Relaxed structures from a DFT study of an O vacancy holding one H in amorphous In-Zn oxide (In:Zn = 1:1)

They can include metastable forms and reference structures, such as a clean host or a free molecule. Learned potentials proposed many of the starting structures, and made any amorphous part.

A periodic cell (HIn36O89Zn36, charge +1), relaxed in r2SCAN:
162
Lattice="12.8149 0 0 0 12.8149 0 0 0 12.8149" pbc="T T T"
O 7.986 9.362 0.041
O 11.079 11.981 0.326
O 1.085 11.601 0.477
O 2.99 9.293 0.565
In 5.207 12.693 0.645
In 9.646 10.423 0.655
O 6.476 1.604 0.903
Zn 4.855 8.987 0.882
Zn 11.763 2.044 1.329
In 4.774 5.573 1.252
O 0.738 6.376 1.304
O 5.539 10.772 1.328
O 3.898 3.54 1.406
O 11.533 3.975 1.406
Zn 7.885 4.919 1.489
In 8.392 0.89 1.555
O 8.301 6.847 1.602
In 10.382 7.19 1.581
Zn 12.532 12.378 1.601
Zn 2.13 10.493 1.801
O 5.566 7.52 1.857
O 10.748 9.149 1.909
O 8.573 11.726 1.98
In 2.289 2.09 2.081
O 0.367 1.247 2.345
O 4.106 0.931 2.372
O 10.139 1.535 2.464
In 5.434 2.602 2.545
O 6.248 4.566 2.54
Zn 6.934 10.931 2.633
Zn 1.691 7.309 2.706
In 9.843 3.748 2.819
In 12.722 5.013 2.84
O 3.428 6.225 2.936
Zn 7.289 7.853 2.891
O 1.139 9.117 3.021
O 10.784 5.993 3.182
O 12.012 11.535 3.204
O 1.526 3.611 3.296
Zn 12.028 9.574 3.338
O 2.519 11.538 3.447
O 7.264 1.692 3.511
Zn 4.635 7.549 3.639
Zn 10.516 12.796 3.703
O 7.538 9.522 3.813
H 7.716 2.459 3.912
O 11.532 3.536 4.068
Zn 4.014 12.678 4.072
Zn 0.169 2.243 4.32
O 0.94 6.153 4.307
O 5.941 11.877 4.253
In 2.816 4.825 4.398
Zn 2.374 9.766 4.439
O 8.493 4.393 4.466
In 6.386 4.971 4.548
O 6.375 7.058 4.519
O 4.665 3.638 4.569
O 4.12 9.069 4.577
In 0.686 12.203 4.556
O 1.748 1.171 4.787
Zn 9.783 6.133 4.779
O 11.806 0.665 5.053
O 11.205 9.699 5.107
O 9.177 12.237 5.076
In 9.176 9.892 5.218
In 7.287 0.356 5.302
In 5.761 10.043 5.348
O 9.204 7.696 5.741
O 4.366 0.835 5.841
O 1.228 10.569 5.819
Zn 11.266 3.596 5.983
O 7.12 2.275 6.238
Zn 5.09 2.639 6.215
O 2.834 5.651 6.329
O 0.284 3.853 6.414
In 0.646 5.942 6.409
Zn 2.479 1.116 6.512
O 10.259 5.219 6.474
In 7.212 7.437 6.513
Zn 12.459 9.548 6.549
O 7.492 9.748 6.525
In 8.51 3.886 6.574
O 6.766 5.241 6.569
In 10.632 0.274 6.747
O 10.118 2.346 7.03
O 4.608 10.642 7.052
O 12.373 7.607 7.155
Zn 3.644 7.226 7.34
Zn 2.629 10.537 7.254
Zn 4.904 12.497 7.341
O 6.921 12.653 7.327
O 5.441 7.931 7.487
In 10.34 7.035 7.615
O 9.826 11.379 7.671
O 12.422 0.631 7.816
Zn 0.253 2.447 7.769
O 2.454 8.683 7.811
O 2.265 2.643 7.859
Zn 7.915 11.135 7.945
O 2.489 12.477 7.939
O 5.24 3.128 8.117
Zn 5.635 5.151 8.105
Zn 2.627 4.566 8.173
O 8.248 6.83 8.251
O 12.68 10.178 8.413
In 6.944 1.771 8.462
Zn 5.337 9.53 8.538
O 8.281 3.681 8.635
O 1.066 5.802 8.557
O 3.941 5.855 8.802
In 0.958 8.032 9.043
O 10.126 8.651 9.04
In 0.662 12.137 9.05
O 5.025 0.563 9.092
In 3.22 1.528 9.323
In 10.011 2.615 9.265
In 10.789 10.568 9.307
O 8.769 0.927 9.38
O 12.061 3.1 9.413
Zn 8.183 8.366 9.427
O 7.221 9.992 9.42
Zn 12.389 5.103 9.513
O 10.644 5.911 9.491
In 8.368 5.421 9.893
O 6.197 5.332 10.035
Zn 5.304 3.588 10.187
O 4.667 10.206 10.271
O 1.478 0.882 10.377
O 11.625 12.176 10.41
O 3.459 3.213 10.541
Zn 4.899 12.143 10.491
O 1.342 10.745 10.634
O 6.617 2.263 10.695
In 4.511 6.598 10.731
O -0.001 7.66 10.842
O 2.647 7.72 10.763
In 10.692 7.63 10.916
Zn 7.733 0.516 10.961
O 8.512 7.216 11.01
In 0.571 2.605 11.133
O 9.358 3.887 11.133
O 0.288 4.696 11.426
In 2.955 9.724 11.365
In 6.588 9.977 11.475
O 10.744 9.701 11.568
Zn 10.651 0.517 11.732
O 6.521 12.076 11.682
O 5.648 8.049 11.891
In 12.484 10.805 11.893
O 3.763 12.371 12.041
In 1.347 6.51 12.12
Zn 1.992 0.178 12.206
O 11.636 2.154 12.178
In 11.083 4.387 12.238
In 7.634 3.147 12.264
O 8.908 1.241 12.358
Zn 3.26 3.556 12.389
O 3.454 5.61 12.355
O 10.8 6.396 12.593
Zn 7.434 7.343 12.642
O 1.878 2.119 12.805
O 6.642 5.025 12.771

A periodic cell (HIn36O89Zn36, charge +1), relaxed in HSE06:
162
Lattice="12.8149 0 0 0 12.8149 0 0 0 12.8149" pbc="T T T"
O 1.843 2.164 0
O 11.085 11.971 0.336
O 3.021 9.367 0.502
O 1.085 11.626 0.47
In 5.229 12.722 0.632
In 9.656 10.422 0.656
O 6.503 1.603 0.919
Zn 4.864 9.009 0.86
In 4.768 5.56 1.272
O 0.765 6.342 1.294
O 5.534 10.813 1.32
Zn 11.77 2.064 1.352
O 3.904 3.536 1.416
O 11.541 3.991 1.409
Zn 7.874 4.934 1.498
In 8.409 0.892 1.559
O 8.294 6.873 1.574
In 10.373 7.181 1.581
Zn 12.543 12.378 1.618
O 5.54 7.521 1.84
Zn 2.13 10.499 1.78
O 10.731 9.136 1.903
O 8.562 11.729 1.948
In 2.294 2.113 2.072
O 0.383 1.255 2.343
O 4.108 0.962 2.382
O 10.144 1.517 2.473
In 5.448 2.611 2.534
O 6.235 4.577 2.556
Zn 6.927 10.951 2.637
Zn 1.68 7.286 2.709
In 9.833 3.736 2.806
In 12.719 5.001 2.848
Zn 7.265 7.848 2.881
O 3.433 6.221 2.958
O 1.149 9.107 2.994
O 10.798 6.015 3.183
O 12.031 11.534 3.219
O 1.537 3.608 3.312
Zn 12.024 9.573 3.327
O 2.515 11.542 3.44
O 7.254 1.693 3.523
Zn 4.645 7.546 3.646
Zn 10.525 12.792 3.73
O 7.542 9.521 3.788
H 7.707 2.457 3.917
O 11.524 3.527 4.052
Zn 4.004 12.702 4.069
Zn 0.175 2.23 4.323
O 0.931 6.133 4.31
O 5.946 11.883 4.272
In 2.825 4.822 4.403
Zn 2.382 9.771 4.409
O 8.493 4.386 4.482
O 6.383 7.045 4.515
O 4.675 3.661 4.586
In 6.397 4.967 4.557
O 4.137 9.084 4.559
In 0.692 12.19 4.572
O 1.732 1.144 4.826
Zn 9.78 6.115 4.779
O 11.808 0.643 5.081
O 11.181 9.679 5.097
O 9.17 12.225 5.087
In 9.159 9.864 5.182
In 7.299 0.352 5.309
In 5.75 10.06 5.353
O 9.194 7.684 5.745
O 4.351 0.843 5.85
O 1.23 10.543 5.805
Zn 11.248 3.588 5.967
O 7.136 2.264 6.246
Zn 5.104 2.631 6.213
O 2.816 5.643 6.33
O 0.263 3.832 6.418
In 0.64 5.904 6.402
Zn 2.476 1.107 6.547
O 10.256 5.216 6.479
In 7.21 7.434 6.511
Zn 12.45 9.537 6.535
O 7.488 9.747 6.493
In 8.505 3.887 6.58
O 6.779 5.25 6.567
In 10.635 0.277 6.768
O 10.111 2.341 7.029
O 4.595 10.644 7.048
O 12.372 7.579 7.147
Zn 2.607 10.525 7.269
Zn 4.893 12.5 7.339
O 6.912 12.652 7.325
Zn 3.642 7.215 7.367
O 5.442 7.929 7.473
In 10.329 7.026 7.614
O 9.83 11.408 7.712
O 12.408 0.629 7.841
Zn 0.247 2.446 7.797
O 2.263 2.628 7.894
O 2.458 8.675 7.87
Zn 7.92 11.129 7.918
O 2.46 12.453 7.96
O 5.279 3.143 8.11
Zn 5.661 5.155 8.115
Zn 2.638 4.559 8.184
O 8.248 6.838 8.251
O 12.681 10.182 8.401
In 6.942 1.766 8.452
O 1.052 5.775 8.541
Zn 5.332 9.535 8.525
O 8.295 3.704 8.635
O 3.959 5.845 8.815
In 0.919 7.975 8.995
O 10.146 8.65 9.04
O 4.992 0.578 9.075
In 0.651 12.14 9.06
In 9.997 2.627 9.251
In 10.811 10.559 9.302
O 8.764 0.953 9.37
In 3.199 1.523 9.376
O 12.032 3.094 9.432
Zn 8.207 8.37 9.429
O 7.204 9.976 9.396
Zn 12.376 5.092 9.52
O 10.64 5.923 9.484
In 8.378 5.431 9.895
O 6.213 5.333 10.052
Zn 5.319 3.573 10.168
O 4.638 10.22 10.279
O 1.443 0.899 10.388
O 11.618 12.161 10.418
O 3.476 3.221 10.54
Zn 4.892 12.157 10.489
O 6.627 2.246 10.672
O 1.346 10.762 10.651
In 4.53 6.562 10.752
O 0.015 7.616 10.808
O 2.655 7.646 10.782
In 10.714 7.628 10.914
Zn 7.734 0.516 10.951
O 8.54 7.216 11.006
O 9.354 3.901 11.146
In 0.532 2.601 11.154
In 2.919 9.64 11.291
O 0.264 4.685 11.429
In 6.577 9.991 11.435
O 10.79 9.685 11.576
O 6.521 12.065 11.656
Zn 10.654 0.514 11.755
O 5.667 8.061 11.865
In 12.489 10.827 11.895
O 3.821 12.687 11.998
In 1.343 6.472 12.113
Zn 1.991 0.2 12.217
O 11.617 2.159 12.198
In 7.635 3.119 12.238
In 11.065 4.395 12.257
O 8.897 1.24 12.361
Zn 3.265 3.545 12.39
O 3.481 5.598 12.373
O 10.815 6.408 12.597
Zn 7.474 7.425 12.629
O 6.635 4.908 12.789
O 8 9.415 12.794

A periodic cell (HIn36O89Zn36, charge +1), relaxed in r2SCAN:
162
Lattice="12.8149 0 0 0 12.8149 0 0 0 12.8149" pbc="T T T"
O 1.91 2.115 0.007
O 8.047 9.297 0.032
O 11.116 12.005 0.318
O 1.111 11.619 0.478
O 2.985 9.287 0.558
In 9.654 10.475 0.595
In 5.205 12.682 0.6
O 6.446 1.619 0.779
Zn 4.843 8.946 0.871
O 5.567 10.741 1.246
In 4.778 5.542 1.293
O 0.766 6.319 1.296
Zn 11.736 2.118 1.369
O 3.958 3.503 1.44
In 10.319 7.388 1.433
O 11.328 4.043 1.484
In 8.32 0.824 1.552
Zn 7.927 4.88 1.551
O 8.327 6.818 1.635
Zn 12.561 12.433 1.59
Zn 2.135 10.491 1.799
O 5.565 7.498 1.869
O 10.795 9.259 1.891
O 8.555 11.666 1.941
In 2.337 2.069 2.106
O 0.367 1.304 2.336
O 4.151 0.907 2.351
O 10.181 1.36 2.41
In 5.566 2.544 2.551
O 6.262 4.569 2.563
Zn 6.914 10.894 2.61
H 10.434 5.431 2.705
Zn 1.676 7.278 2.715
In 12.744 4.936 2.784
Zn 7.279 7.829 2.908
In 9.514 3.295 3.012
O 3.419 6.219 2.961
O 1.166 9.095 3.028
O 10.811 6.213 3.149
O 12.096 11.535 3.188
O 1.522 3.593 3.295
O 7.415 1.692 3.361
Zn 12.075 9.587 3.352
O 2.538 11.537 3.443
Zn 4.635 7.538 3.662
Zn 10.552 12.692 3.695
O 7.537 9.509 3.814
O 11.404 3.538 4.041
Zn 4.057 12.663 4.045
O 5.962 11.885 4.219
Zn 0.132 2.252 4.325
O 0.876 6.108 4.28
In 2.808 4.808 4.411
Zn 2.398 9.769 4.441
O 8.527 4.545 4.509
O 6.372 7.039 4.534
O 4.648 3.648 4.591
In 6.376 4.942 4.578
O 4.146 9.08 4.58
In 0.723 12.217 4.568
O 1.749 1.199 4.775
Zn 9.728 6.136 4.813
O 11.81 0.663 5.04
In 7.345 0.484 5.144
O 11.212 9.713 5.096
O 9.194 12.219 5.052
In 9.176 9.912 5.227
In 5.784 10.078 5.334
O 4.364 0.84 5.814
O 9.216 7.722 5.751
O 1.253 10.574 5.822
Zn 11.262 3.59 5.978
O 7.118 2.341 6.207
Zn 5.086 2.64 6.216
O 0.298 3.811 6.349
O 2.803 5.674 6.324
In 0.615 5.922 6.395
Zn 2.495 1.125 6.497
O 10.314 5.24 6.486
In 7.207 7.449 6.52
Zn 12.466 9.57 6.543
O 7.488 9.739 6.533
In 8.518 3.92 6.59
O 6.769 5.257 6.593
In 10.623 0.274 6.73
O 10.107 2.35 7.012
O 12.389 7.621 7.146
O 4.635 10.648 7.058
O 6.979 12.696 7.207
Zn 2.655 10.555 7.265
Zn 4.982 12.507 7.273
Zn 3.641 7.226 7.358
O 5.447 7.9 7.538
In 10.352 7.058 7.616
O 9.826 11.372 7.647
O 12.405 0.637 7.811
Zn 0.264 2.443 7.761
O 2.474 8.702 7.835
O 2.272 2.639 7.862
Zn 7.902 11.167 7.916
O 2.48 12.492 7.937
O 5.248 3.123 8.115
Zn 5.63 5.157 8.116
Zn 2.618 4.561 8.158
O 8.262 6.838 8.25
In 6.968 1.767 8.418
O 12.672 10.195 8.405
O 1.048 5.784 8.537
Zn 5.361 9.526 8.543
O 8.307 3.686 8.64
O 3.928 5.837 8.811
O 5.057 0.537 9.048
In 0.956 8.033 9.023
O 10.132 8.671 9.035
In 0.657 12.149 9.044
In 3.238 1.494 9.31
In 10.029 2.606 9.259
In 10.785 10.595 9.301
O 8.789 0.917 9.352
O 12.076 3.096 9.412
Zn 8.185 8.376 9.425
O 7.244 10.015 9.424
Zn 12.387 5.099 9.528
O 10.649 5.917 9.484
In 8.377 5.42 9.892
O 6.199 5.317 10.049
Zn 5.31 3.56 10.165
O 4.694 10.175 10.283
O 1.479 0.888 10.377
Zn 4.946 12.112 10.447
O 11.626 12.198 10.41
O 6.65 2.253 10.645
O 3.48 3.162 10.559
O 1.346 10.738 10.619
In 4.518 6.58 10.739
O 0.013 7.641 10.821
O 2.663 7.705 10.781
Zn 7.756 0.513 10.94
In 10.708 7.639 10.88
O 8.525 7.21 11.005
In 0.599 2.616 11.148
O 9.364 3.888 11.145
O 0.281 4.698 11.443
In 2.964 9.727 11.357
In 6.615 9.953 11.506
O 10.772 9.707 11.562
O 6.553 12.058 11.659
Zn 10.675 0.555 11.756
O 5.663 8.022 11.902
In 12.505 10.831 11.89
O 3.776 12.351 11.982
In 1.37 6.497 12.111
Zn 2.021 0.188 12.199
O 11.662 2.199 12.213
In 7.63 3.125 12.248
In 11.072 4.395 12.266
O 8.914 1.23 12.367
Zn 3.324 3.514 12.414
O 3.488 5.575 12.371
O 10.837 6.427 12.578
Zn 7.412 7.244 12.628
O 6.736 5.039 12.795

A periodic cell (HIn36O89Zn36, charge +1), relaxed in HSE06:
162
Lattice="12.8149 0 0 0 12.8149 0 0 0 12.8149" pbc="T T T"
O 1.877 2.156 0.014
O 11.114 11.992 0.331
O 3.009 9.354 0.496
O 1.104 11.645 0.475
In 9.65 10.472 0.598
In 5.226 12.716 0.577
O 6.468 1.629 0.778
Zn 4.851 8.975 0.846
O 5.543 10.79 1.249
In 4.769 5.533 1.317
O 0.804 6.292 1.286
Zn 11.737 2.136 1.394
O 3.967 3.5 1.445
In 10.32 7.374 1.436
O 11.377 4.067 1.479
In 8.325 0.84 1.571
Zn 7.926 4.902 1.565
O 8.323 6.852 1.605
Zn 12.564 12.434 1.61
O 5.539 7.505 1.85
Zn 2.135 10.499 1.776
O 10.766 9.245 1.892
O 8.527 11.677 1.899
In 2.343 2.088 2.09
O 0.38 1.314 2.338
O 4.145 0.932 2.353
O 10.176 1.364 2.434
In 5.577 2.546 2.532
O 6.251 4.574 2.57
Zn 6.897 10.923 2.616
H 10.483 5.419 2.697
Zn 1.672 7.266 2.718
In 12.78 4.92 2.787
Zn 7.257 7.833 2.891
In 9.534 3.32 2.992
O 3.425 6.217 2.983
O 1.167 9.09 3.002
O 10.816 6.216 3.142
O 12.103 11.54 3.207
O 1.554 3.588 3.315
Zn 12.066 9.591 3.339
O 7.363 1.648 3.365
O 2.531 11.539 3.437
Zn 4.649 7.538 3.667
Zn 10.555 12.702 3.727
O 7.537 9.513 3.787
O 11.421 3.535 4.027
Zn 4.049 12.68 4.038
O 5.952 11.877 4.245
Zn 0.143 2.232 4.333
O 0.874 6.092 4.282
In 2.83 4.809 4.423
Zn 2.401 9.773 4.412
O 8.531 4.521 4.525
O 6.385 7.027 4.523
O 4.663 3.681 4.619
In 6.395 4.939 4.578
O 4.152 9.085 4.571
In 0.725 12.202 4.584
O 1.729 1.167 4.822
Zn 9.729 6.121 4.81
O 11.81 0.642 5.072
O 11.186 9.694 5.085
O 9.181 12.204 5.062
In 7.343 0.469 5.152
In 9.156 9.887 5.182
In 5.766 10.082 5.346
O 9.206 7.709 5.749
O 4.351 0.848 5.822
O 1.252 10.548 5.812
Zn 11.248 3.586 5.963
O 7.141 2.322 6.217
Zn 5.106 2.63 6.213
O 2.784 5.669 6.328
O 0.277 3.795 6.369
In 0.611 5.886 6.388
Zn 2.496 1.115 6.536
O 10.311 5.238 6.487
In 7.207 7.444 6.515
Zn 12.452 9.562 6.528
O 7.486 9.735 6.498
In 8.514 3.916 6.595
O 6.785 5.265 6.584
In 10.624 0.278 6.754
O 10.106 2.347 7.013
O 12.385 7.595 7.132
O 4.617 10.65 7.056
O 6.965 12.69 7.21
Zn 2.631 10.541 7.284
Zn 4.967 12.51 7.275
Zn 3.637 7.217 7.387
O 5.445 7.906 7.509
In 10.339 7.048 7.613
O 9.828 11.403 7.69
O 12.391 0.633 7.838
Zn 0.26 2.438 7.792
O 2.272 2.622 7.901
O 2.474 8.692 7.902
Zn 7.908 11.156 7.887
O 2.453 12.468 7.966
O 5.294 3.138 8.105
Zn 5.659 5.158 8.12
Zn 2.628 4.554 8.174
O 8.262 6.845 8.248
In 6.969 1.756 8.41
O 12.672 10.196 8.396
O 1.034 5.763 8.523
Zn 5.351 9.529 8.532
O 8.326 3.71 8.641
O 3.949 5.826 8.82
O 5.024 0.555 9.033
In 0.905 7.978 8.97
O 10.152 8.67 9.037
In 0.644 12.151 9.059
In 10.018 2.617 9.248
In 10.805 10.587 9.298
O 8.786 0.944 9.35
In 3.214 1.483 9.369
O 12.049 3.09 9.433
Zn 8.21 8.378 9.427
O 7.221 9.993 9.397
Zn 12.375 5.085 9.53
O 10.651 5.933 9.477
In 8.387 5.429 9.895
Zn 5.322 3.541 10.138
O 6.216 5.314 10.06
O 4.658 10.188 10.291
O 1.439 0.903 10.389
Zn 4.938 12.122 10.441
O 11.616 12.179 10.423
O 6.662 2.241 10.625
O 3.494 3.173 10.554
O 1.349 10.76 10.646
In 4.539 6.537 10.76
O 0.031 7.614 10.792
O 2.674 7.621 10.804
Zn 7.758 0.517 10.942
In 10.73 7.639 10.879
O 8.553 7.208 11.001
In 0.56 2.611 11.173
O 9.369 3.902 11.155
In 2.921 9.63 11.28
O 0.263 4.689 11.443
In 6.604 9.961 11.462
O 10.807 9.691 11.577
O 6.553 12.043 11.63
Zn 10.671 0.552 11.787
O 5.676 8.03 11.872
In 12.502 10.848 11.897
O 3.835 12.678 11.926
In 1.365 6.46 12.103
Zn 2.014 0.199 12.206
O 11.641 2.202 12.236
In 7.632 3.108 12.219
In 11.061 4.404 12.28
O 8.903 1.235 12.379
Zn 3.329 3.502 12.411
O 3.522 5.559 12.39
O 10.855 6.438 12.582
Zn 7.44 7.306 12.613
O 6.765 4.958 12.801
O 8.046 9.34 12.788
